Relaxed structures from a DFT study of an ordered monolayer of the aminosilane C16H37NSi (O-H* + R-SiMe2(NMe2) → O-SiMe2R* + HNMe2, R = dodecyl) on α-cristobalite SiO2(101) with 4.9 single silanols per nm²; 2.45 molecules per nm², 2 per cell

They can include metastable forms, forms that only their symmetry keeps from distorting, and reference structures, such as a clean host or a free molecule. Many lattices were held, and may come from another functional. Learned potentials proposed many of the starting structures, and made any amorphous part.

A slab (28 C, 68 H, 32 O and 18 Si atoms), relaxed in rev-vdW-DF2 with the first 20 atoms held:
146
Lattice="9.1294 3.173 0 1.6749 9.5189 0 0 0 48" pbc="T T F"
H 7.08 2.814 1
H 3.353 5.987 1
H 7.132 6.53 1.474
H 3.405 9.703 1.474
O 2.133 4.275 2.332
O 7.535 10.621 2.332
Si 6.589 2.542 2.355
Si 2.862 5.715 2.355
O 5.539 3.691 2.774
Si 7.656 6.64 2.843
O 1.812 6.864 2.774
Si 3.929 9.813 2.843
O 9.129 5.989 2.898
O 5.402 9.162 2.898
O 2.383 1.84 3.29
Si 1.505 3.19 3.345
O 7.785 8.186 3.29
Si 6.907 9.536 3.345
O 4.078 5.75 3.414
O 9.481 12.096 3.414
Si 5.38 4.887 3.883
O 6.689 5.85 3.895
Si 1.647 8.059 3.865
O 2.961 9.017 3.895
O 1.487 3.852 4.839
O 6.978 10.155 4.848
O 1.403 7.441 5.346
O 5.203 4.321 5.404
Si 0.849 3.618 6.316
O 9.177 5.371 6.305
O 5.523 8.454 6.259
Si 6.297 9.892 6.294
O 3.57 1.587 6.567
O 8.978 7.999 6.741
Si 1.958 7.677 6.858
Si 5.696 4.49 6.958
O 3.412 6.969 7.031
O 7.173 3.855 7.198
O 2.166 9.257 7.173
O 2.057 3.607 7.413
Si 8.733 4.257 7.417
O 5.799 6.055 7.404
Si 4.934 7.436 7.394
O 7.405 9.944 7.49
Si 3.355 2.69 7.749
O 4.648 3.669 7.905
Si 8.769 9.139 7.899
O 10.036 10.175 7.9
O 5.018 8.221 8.815
O 8.991 4.814 8.936
O 2.983 1.888 9.143
H 0.805 1.76 9.181
H 5.031 10.503 9.207
O 8.601 8.52 9.382
H 2.468 5.403 9.562
H 2.274 7.651 10.108
H 4.708 5.488 10.17
H 2.33 3.775 10.276
C 2.125 4.841 10.444
H 6.336 6.045 10.518
Si 4.744 7.922 10.453
H 2.69 9.303 10.613
C 5.282 6.166 10.827
C 2.928 8.237 10.77
Si 9.453 8.313 10.819
H 8.378 6.12 10.934
H 6.696 9.389 10.862
H 2.723 5.158 11.31
H 9.316 10.783 11.326
C 5.741 9.204 11.375
H 5.206 10.164 11.462
C 8.726 6.829 11.706
H 4.436 3.736 11.82
H 2.663 7.994 11.812
C 9.242 9.839 11.89
H 1.392 2.486 12.104
H 6.172 3.859 12.091
C 5.103 5.73 12.293
H 7.825 7.155 12.26
H 5.962 8.865 12.4
H 8.268 9.821 12.398
C 5.194 4.213 12.47
H 8.335 4.387 12.575
C 0.532 2.899 12.667
H 4.121 6.068 12.684
H 10.022 9.852 12.671
H 5.857 6.226 12.933
H 3.864 1.966 13.422
H 0.966 3.578 13.43
C 8.908 4.93 13.353
H 3.02 9.789 13.406
H 7.287 11.264 13.371
C 4.997 3.729 13.909
C 4.801 2.215 13.958
H 8.148 5.359 14.037
H 9.791 12.033 13.974
C 0.626 0.734 14.108
H 4.116 4.234 14.352
H 2.683 7.452 14.385
H 5.864 4.025 14.527
H 7.09 9.142 14.638
H 5.335 9.367 14.633
C 10.541 12.345 14.728
H 1.233 1.228 14.891
H 9.5 9.859 15.087
C 2.134 7.923 15.227
C 6.25 9.565 15.226
C 6.44 11.081 15.341
H 2.362 5.157 15.434
H 8.284 3.267 15.561
H 5.113 7.124 15.661
H 6.859 6.901 15.816
C 10.29 10.083 15.831
H 3.947 1.996 15.947
H 7.378 11.302 15.886
H 9.171 7.564 15.994
H 2.903 8.195 15.975
C 1.805 5.602 16.282
C 5.968 7.301 16.342
H 1.97 2.826 16.422
C 6.143 8.808 16.549
H 4.757 4.825 16.728
H 9.77 10.551 16.691
C 9.911 7.763 16.795
H 6.504 4.637 16.875
H 8.745 5.266 16.892
H 2.556 5.807 17.069
H 5.289 9.201 17.132
H 7.045 8.996 17.163
C 1.387 3.266 17.255
H 3.173 9.979 17.343
C 5.608 5.009 17.408
C 5.751 6.515 17.635
H 9.339 8.213 17.631
C 9.462 5.433 17.717
H 2.112 3.448 18.071
H 4.843 6.895 18.146
C 0.923 0.923 18.16
H 6.592 6.705 18.329
H 0.138 0.21 18.462
H 5.299 3.136 18.493
H 8.876 5.874 18.544
C 5.415 4.213 18.697
H 1.608 1.052 19.015
H 4.516 4.55 19.24
H 6.277 4.338 19.374

A slab (28 C, 68 H, 32 O and 18 Si atoms), relaxed in rev-vdW-DF2 with the first 20 atoms held:
146
Lattice="7.4545 -6.3459 0 5.4021 6.3459 0 0 0 48" pbc="T T F"
H 10.807 -0.359 1
H 7.08 2.814 1
H 5.457 -2.989 1.474
H 1.73 0.184 1.474
O 9.588 -2.071 2.332
O 5.86 1.102 2.332
Si 10.316 -0.631 2.355
Si 6.589 2.542 2.355
Si 5.981 -2.879 2.843
Si 2.254 0.294 2.843
O 9.267 0.518 2.774
O 5.539 3.691 2.774
O 7.454 -3.53 2.898
O 3.727 -0.357 2.898
Si 8.959 -3.156 3.345
O 6.11 -1.333 3.29
Si 5.232 0.017 3.345
O 2.383 1.84 3.29
O 11.533 -0.595 3.414
O 7.806 2.577 3.414
O 5.014 -3.673 3.897
O 1.289 -0.497 3.895
Si 9.103 1.712 3.869
Si 5.379 4.889 3.867
O 9.027 -2.521 4.843
O 5.204 0.651 4.857
O 8.886 1.087 5.355
O 5.191 4.282 5.36
O 7.778 -4.34 6.284
Si 8.484 -2.875 6.33
O 4.088 -1.176 6.391
Si 4.73 0.32 6.381
O 7.373 -1.767 6.762
O 11.053 0.513 6.827
Si 9.565 1.162 6.836
O 3.64 1.388 6.946
O 7.323 3.723 6.896
Si 5.841 4.392 6.851
Si 7.141 -5.404 7.346
O 4.302 -3.644 7.342
O 9.686 -2.809 7.423
Si 3.429 -2.263 7.406
O 0.585 -0.412 7.357
O 6.016 0.417 7.379
Si 7.245 -0.543 7.831
O 8.631 0.311 7.868
Si 3.52 2.673 7.95
O 4.868 3.583 7.861
O 7.142 -4.811 8.871
O 3.48 -1.695 8.927
H 6.972 -3.862 9.021
O 6.964 -1.159 9.329
H 10.109 -1.016 9.39
O 3.326 2.287 9.514
H 7.848 1.753 9.645
H 6.39 2.784 9.572
H 6.052 -1.057 9.66
H 11.714 -0.966 10.162
C 7.29 2.551 10.16
C 10.66 -1.252 10.313
Si 3.004 -2.319 10.423
H 5.132 -3.477 10.469
H 7.998 -2.866 10.778
H 1.228 -0.629 10.833
Si 3.016 3.301 10.834
H 10.249 -0.605 11.108
H 6.966 2.141 11.129
C 4.573 -2.935 11.259
C 2.185 -0.899 11.312
H 2.839 -0.013 11.257
C 8.732 -3.366 11.428
H 8.491 -4.438 11.475
H 5.22 -2.093 11.573
H 6.095 -5.07 11.921
H 5.239 3.214 11.928
H 5.347 0.438 12.098
H 9.033 1.67 12.176
C 4.202 3.063 12.274
H 8.615 -2.939 12.439
H 1.993 -1.127 12.374
C 9.775 2.446 12.444
C 5.683 -4.588 12.828
H 3.971 3.978 12.854
H 6.424 -3.824 13.119
C 5.309 0.891 13.109
H 3.176 1.281 13.071
H 6.24 1.484 13.21
C 4.116 1.844 13.22
H 5.137 5.859 13.163
H 3.953 -3.36 13.316
H 6.811 -1.494 13.295
H 10.184 -0.021 13.687
C 10.98 0.712 13.936
H 4.465 -0.895 14.02
C 12.306 -0.026 14.128
C 5.312 -0.198 14.184
H 6.286 3.958 14.241
H 7.703 -5.637 14.349
C 6.624 -0.983 14.259
H 4.075 2.201 14.266
H 7.461 -0.268 14.388
H 8.211 -3.248 14.542
H 10.67 1.191 14.884
H 3.996 4.553 15.051
H 5.128 0.278 15.166
C 6.153 4.442 15.229
C 4.849 5.242 15.212
H 5.841 -2.739 15.263
H 1.604 -1.205 15.342
H 7.626 2.089 15.282
C 6.66 -2.005 15.399
C 7.996 -2.744 15.504
H 8.811 -2.007 15.647
H 2.117 1.343 15.679
H 12.133 -0.64 16.204
H 5.371 2.682 16.218
H 9.01 0.22 16.313
C 7.533 2.574 16.274
C 6.23 3.375 16.319
H 6.449 -1.49 16.357
H 8.393 3.268 16.354
H 7.236 -4.516 16.491
C 8.057 -3.785 16.624
H 3.465 -0.495 16.727
C 1.942 1.823 16.662
H 2.759 2.561 16.787
C 8.94 0.707 17.302
H 6.779 0.817 17.291
H 6.122 3.851 17.313
H 9.8 1.402 17.361
C 7.64 1.51 17.368
H 7.875 -3.294 17.599
C 3.367 -0.01 17.716
H 1.205 0.051 17.667
H 4.209 0.705 17.789
C 2.048 0.764 17.76
H 9.975 -0.943 18.301
H 8.2 -1.045 18.37
C 9.053 -0.347 18.402
H 7.555 1.993 18.361
H 4.444 -1.62 18.736
H 2.673 -1.798 18.757
C 3.494 -1.065 18.815
H 1.933 1.245 18.751
H 9.061 0.119 19.401
H 3.457 -0.603 19.815

A slab (28 C, 68 H, 32 O and 18 Si atoms), relaxed in rev-vdW-DF2 with the first 20 atoms held:
146
Lattice="7.4545 -6.3459 0 5.4021 6.3459 0 0 0 48" pbc="T T F"
H 10.807 -0.359 1
H 7.08 2.814 1
H 5.457 -2.989 1.474
H 1.73 0.184 1.474
O 9.588 -2.071 2.332
O 5.86 1.102 2.332
Si 10.316 -0.631 2.355
Si 6.589 2.542 2.355
Si 5.981 -2.879 2.843
Si 2.254 0.294 2.843
O 9.267 0.518 2.774
O 5.539 3.691 2.774
O 7.454 -3.53 2.898
O 3.727 -0.357 2.898
Si 8.959 -3.156 3.345
O 6.11 -1.333 3.29
Si 5.232 0.017 3.345
O 2.383 1.84 3.29
O 11.533 -0.595 3.414
O 7.806 2.577 3.414
O 5.015 -3.671 3.896
O 1.288 -0.503 3.897
Si 9.106 1.715 3.868
Si 5.374 4.888 3.865
O 8.99 -2.528 4.849
O 5.281 0.621 4.868
O 8.904 1.106 5.361
O 5.114 4.293 5.352
O 7.623 -4.279 6.286
Si 8.39 -2.838 6.325
O 3.892 -1.104 6.286
Si 4.676 0.322 6.353
O 7.335 -1.672 6.739
O 3.623 1.5 6.744
Si 9.475 1.271 6.878
O 7.196 3.706 6.886
Si 5.732 4.414 6.852
O 10.945 0.588 7.03
O 4.228 -3.514 7.318
O 0.514 -0.376 7.312
Si 7.084 -5.361 7.384
O 9.569 -2.821 7.444
Si 3.29 -2.174 7.352
O 5.831 0.3 7.512
Si 7.188 -0.524 7.892
O 8.445 0.52 7.884
Si 3.441 2.673 7.866
O 4.73 3.659 7.88
O 3.264 -1.523 8.835
O 7.29 -4.786 8.912
H 6.927 -3.906 9.125
O 7.135 -1.215 9.364
O 3.3 2.103 9.391
H 2.527 1.539 9.581
H 6.462 2.757 9.663
H 10.074 -0.101 9.901
H 9.485 1.995 10.033
H 5.901 4.364 10.168
H 10.206 -1.835 10.294
H 5.245 -3.037 10.358
Si 2.969 -2.143 10.372
C 6.619 3.559 10.401
C 4.269 -3.459 10.648
C 9.776 -0.874 10.622
Si 7.924 -1.049 10.856
H 1.385 0.293 10.923
H 6.388 0.822 11.007
H 8.003 -3.508 11.242
H 4.04 -0.124 11.177
H 6.359 3.157 11.39
C 3.21 -0.733 11.581
H 10.235 -0.624 11.596
C 7.115 0.415 11.735
H 9.739 2.572 11.702
C 7.667 -2.629 11.813
C 1.979 0.149 11.85
H 7.86 1.217 11.88
H 6.632 -2.804 12.141
H 6.795 -5.626 12.218
H 2.307 1.16 12.156
H 3.576 -1.15 12.539
H 4.84 1.582 12.534
H 8.297 -2.572 12.719
H 6.053 4.959 12.653
C 1.038 -0.392 12.936
H 5.757 -0.752 12.99
C 6.372 0.164 13.063
C 7.335 -5.773 13.174
H 7.757 -4.784 13.43
C 5.455 1.34 13.423
H 10.11 1.345 13.42
H 6.069 2.243 13.613
H 3.009 2.427 13.809
H 1.611 -0.536 13.874
H 7.094 -0.023 13.881
H 11.257 -0.776 14.036
C 11.731 0.2 14.261
C 10.665 1.292 14.377
H 5.774 -4.076 14.48
H 3.96 0.162 14.454
C 4.516 1.108 14.608
H 8.164 2.406 14.587
C 3.519 2.257 14.778
H 8.435 -3.039 14.912
H 4.072 3.193 14.989
H 12.253 0.079 15.229
H 9.088 0.21 15.408
H 5.098 0.971 15.538
C 9.66 1.152 15.518
H 3.881 -3.07 15.641
C 8.696 2.34 15.557
H 1.917 1.098 15.668
H 6.207 3.562 15.734
C 8.91 -3.143 15.908
H 6.341 -2.076 15.932
C 2.456 2.047 15.859
H 9.458 -2.197 16.081
H 10.196 1.076 16.484
H 7.078 1.356 16.603
C 7.672 2.287 16.689
C 6.729 3.492 16.708
H 7.27 -4.236 16.811
H 2.941 1.931 16.847
H 7.323 4.422 16.799
C 6.822 -2.117 16.93
H 4.211 4.752 16.923
C 7.813 -3.282 16.963
H 7.38 -1.166 17.034
H 4.249 -1.026 16.957
H 8.201 2.22 17.66
H 5.092 2.519 17.731
C 5.697 3.439 17.836
H 5.189 -3.136 17.927
C 4.754 -1.014 17.941
C 4.777 4.659 17.865
H 8.274 -3.347 17.968
C 5.742 -2.18 18.011
H 5.316 -0.062 17.981
H 5.357 5.589 17.994
H 4.048 4.601 18.688
H 6.223 3.348 18.804
H 6.223 -2.193 19.008
H 3.138 -1.977 19.048
H 2.992 -0.206 18.956
C 3.71 -1.035 19.057
H 4.188 -0.948 20.046

A slab (8 H, 32 O and 16 Si atoms), relaxed in rev-vdW-DF2 with the first 20 atoms held:
56
Lattice="7.4545 -6.3459 0 5.4021 6.3459 0 0 0 48" pbc="T T F"
H 10.807 -0.359 1
H 7.08 2.814 1
H 5.457 -2.989 1.474
H 1.73 0.184 1.474
O 9.588 -2.071 2.332
O 5.86 1.102 2.332
Si 10.316 -0.631 2.355
Si 6.589 2.542 2.355
Si 5.981 -2.879 2.843
Si 2.254 0.294 2.843
O 9.267 0.518 2.774
O 5.539 3.691 2.774
O 7.454 -3.53 2.898
O 3.727 -0.357 2.898
Si 8.959 -3.156 3.345
O 6.11 -1.333 3.29
Si 5.232 0.017 3.345
O 2.383 1.84 3.29
O 11.533 -0.595 3.414
O 7.806 2.577 3.414
O 5.015 -3.673 3.896
O 1.287 -0.498 3.895
Si 9.104 1.714 3.871
Si 5.377 4.886 3.877
O 8.994 -2.511 4.838
O 5.247 0.649 4.851
O 8.888 1.12 5.372
O 5.169 4.303 5.381
O 7.57 -4.216 6.277
Si 8.35 -2.783 6.299
O 3.841 -1.049 6.308
Si 4.605 0.391 6.323
O 7.291 -1.592 6.645
O 3.575 1.592 6.698
Si 9.451 1.301 6.892
Si 5.713 4.471 6.914
O 10.917 0.623 7.05
O 7.179 3.786 7.074
O 4.214 -3.479 7.304
O 0.479 -0.305 7.323
Si 7.05 -5.292 7.395
O 9.51 -2.744 7.438
Si 3.304 -2.126 7.417
O 5.78 0.385 7.46
Si 7.129 -0.457 7.802
O 8.414 0.535 7.896
Si 3.379 2.738 7.856
O 4.674 3.718 7.909
O 7.264 -4.681 8.904
O 3.36 -1.508 8.928
H 6.953 -3.774 9.09
O 6.907 -1.237 9.24
H 4.209 -1.194 9.287
O 3.196 2.103 9.346
H 2.354 1.645 9.528
H 7.48 -0.985 9.984
